Relaxed structures: In0.1875Ga0.8125P/ZnS0.25Se0.75 on In0.25Ga0.75P(110)

Each layer is strained to the substrate's lattice, and an alloy is one quasirandom cell.

Bulk In0.1875Ga0.8125P, strained in its (110) plane (In0.1875Ga0.8125P), relaxed in r2SCAN+rVV10:
{"group": "Pmm2", "cell": {"a": 7.785, "b": 7.846, "c": 11.096}, "sites": [["Ga", "1a", 0, 0, 0.9989], ["Ga", "1c", 0.5, 0, 0.5003], ["Ga", "1c", 0.5, 0, 0.9998], ["Ga", "1d", 0.5, 0.5, 0.0004], ["Ga", "1d", 0.5, 0.5, 0.5009], ["Ga", "4i", 0.2562, 0.2479, 0.7522], ["Ga", "4i", 0.2565, 0.2479, 0.2473], ["In", "1a", 0, 0, 0.4995], ["In", "1b", 0, 0.5, 0.4995], ["In", "1b", 0, 0.5, 0.9996], ["P", "2e", 0.252, 0, 0.1228], ["P", "2e", 0.2634, 0, 0.6308], ["P", "2f", 0.2616, 0.5, 0.633], ["P", "2f", 0.2637, 0.5, 0.1305], ["P", "2g", 0, 0.2383, 0.8679], ["P", "2g", 0, 0.2499, 0.3594], ["P", "2h", 0.5, 0.2483, 0.3775], ["P", "2h", 0.5, 0.2501, 0.8797]]}

Bulk ZnS0.25Se0.75, strained in its (110) plane (4 S, 12 Se and 16 Zn atoms), relaxed in r2SCAN+rVV10:
32
Lattice="7.8461 0 0 0 11.096 0 0 0 7.9223" pbc="T T T"
S 1.953 4.137 1.002
Se 5.891 4.142 1.003
Zn 0.067 5.513 0.988
Zn 3.854 5.503 0.996
S 1.948 9.721 1
Se 5.897 9.727 1.002
Zn 3.859 11.051 0.995
Zn 0.063 0.01 1.052
Zn 1.904 2.77 2.91
S 0.032 1.365 2.962
Se 3.897 1.369 2.963
Zn 5.949 2.691 2.967
Se 0.036 6.945 2.957
Se 3.886 6.946 2.958
Zn 5.885 8.306 2.964
Zn 1.961 8.437 2.971
Zn 0.068 0.021 4.889
Se 1.954 4.131 4.941
Se 5.892 4.137 4.938
Zn 3.914 5.559 4.947
S 1.947 9.722 4.941
Se 5.897 9.725 4.94
Zn 3.853 11.061 4.947
Zn 0.009 5.569 4.954
Se 0.028 1.357 6.939
Se 3.895 1.361 6.939
Zn 5.887 2.747 6.934
Se 0.034 6.952 6.946
Se 3.889 6.953 6.945
Zn 5.891 8.333 6.939
Zn 1.955 8.453 6.932
Zn 1.958 2.822 6.995

A superlattice of the two layers (26 Ga, 6 In, 32 P, 8 S, 24 Se and 32 Zn atoms), relaxed in r2SCAN:
128
Lattice="7.8461 0 0 0 11.096 0 0 0 31.4149" pbc="T T T"
P 1.965 4.008 1.011
P 5.883 4.006 0.998
P 2.055 9.645 1.006
P 5.789 9.65 1.041
In 0.002 5.522 1.09
In 3.923 5.531 1.072
Ga 3.918 11.042 1.15
In 0.001 11.065 1.092
P 3.924 1.427 3.004
Ga 1.979 2.808 3.021
Ga 5.867 2.813 3.014
Ga 1.975 8.391 3.007
Ga 5.869 8.397 3.031
P -0.001 1.512 3.069
P 3.923 7.051 3.069
P 7.844 7.074 3.061
Ga 3.922 0.045 4.92
Ga 0.001 0.056 4.911
P 1.974 4.237 4.924
P 5.871 4.238 4.921
Ga 0.001 5.605 4.918
Ga 3.922 5.599 4.916
P 1.96 9.805 4.911
P 5.886 9.808 4.925
P 3.921 1.409 6.843
P 0.001 1.49 6.76
Ga 1.977 2.789 6.813
Ga 5.868 2.787 6.808
P 3.922 7.044 6.762
P 0 7.069 6.772
Ga 1.977 8.392 6.812
Ga 5.869 8.39 6.816
In 0 0.042 8.821
Ga 3.922 0.03 8.794
P 1.961 4.03 8.81
P 5.885 4.03 8.803
In 0 5.588 8.81
In 3.923 5.588 8.82
P 2.053 9.675 8.808
P 5.792 9.678 8.802
P 3.924 1.395 10.75
Ga 1.978 2.776 10.797
Ga 5.866 2.783 10.793
P 7.844 7.079 10.84
Ga 1.98 8.393 10.805
Ga 5.867 8.402 10.794
P 7.844 1.48 10.888
P 3.926 7.046 10.874
Ga 3.919 0.053 12.693
P 1.968 4.25 12.669
P 5.877 4.244 12.674
Ga 0.003 5.612 12.691
Ga 3.919 5.612 12.735
P 1.962 9.8 12.715
P 5.884 9.796 12.705
Ga 0.003 0.054 12.755
Ga 5.888 2.744 14.506
Ga 1.956 2.788 14.521
Ga 5.888 8.276 14.515
P 0.014 1.452 14.643
P 3.908 1.453 14.581
P 0.014 6.975 14.611
P 3.908 6.982 14.643
Ga 1.958 8.323 14.559
Zn 3.852 0.013 16.406
Zn 0.066 5.549 16.439
Zn 0.068 0.062 16.504
S 1.952 4.11 16.505
Zn 3.853 5.538 16.465
S 1.95 9.697 16.525
Se 5.893 9.715 16.517
Se 5.89 4.12 16.551
Zn 1.905 2.73 18.422
S 0.036 1.315 18.499
Se 3.892 1.311 18.48
Zn 5.946 2.628 18.503
Se 0.035 6.904 18.484
Se 3.888 6.908 18.494
Zn 5.884 8.275 18.486
Zn 1.961 8.399 18.504
Zn 0.071 11.07 20.416
Se 1.956 4.091 20.452
Se 5.891 4.09 20.46
Zn 0.007 5.524 20.476
Zn 3.916 5.515 20.472
S 1.947 9.678 20.471
Se 5.897 9.687 20.463
Zn 3.851 11.017 20.474
Se 0.031 1.319 22.455
Se 3.892 1.316 22.471
Zn 5.885 2.699 22.457
Zn 1.96 2.786 22.509
Se 0.032 6.905 22.468
Se 3.892 6.909 22.465
Zn 5.89 8.289 22.461
Zn 1.955 8.402 22.453
S 1.955 4.096 24.44
Zn 0.063 5.462 24.429
Zn 3.859 5.454 24.427
S 1.948 9.675 24.439
Se 5.89 4.09 24.451
Se 5.897 9.679 24.452
Zn 3.859 11.006 24.456
Zn 0.063 11.059 24.476
S 0.036 1.328 26.372
Se 3.893 1.329 26.429
Zn 5.949 2.641 26.419
Zn 1.904 2.739 26.353
Se 0.037 6.887 26.403
Se 3.887 6.895 26.383
Zn 5.887 8.251 26.416
Zn 1.96 8.385 26.404
Zn 3.921 5.474 28.343
Zn 0.066 11.053 28.266
Se 1.956 4.066 28.404
Se 5.891 4.064 28.407
Zn 0.004 5.506 28.399
S 1.948 9.677 28.36
Se 5.9 9.677 28.385
Zn 3.86 10.999 28.402
Se 0.01 1.344 30.268
Se 0.011 6.997 30.329
Se 3.914 6.955 30.276
Se 3.917 1.255 30.45
Zn 1.982 8.469 30.399
Zn 5.87 2.747 30.476
Zn 1.979 2.761 30.485
Zn 5.867 8.415 30.489
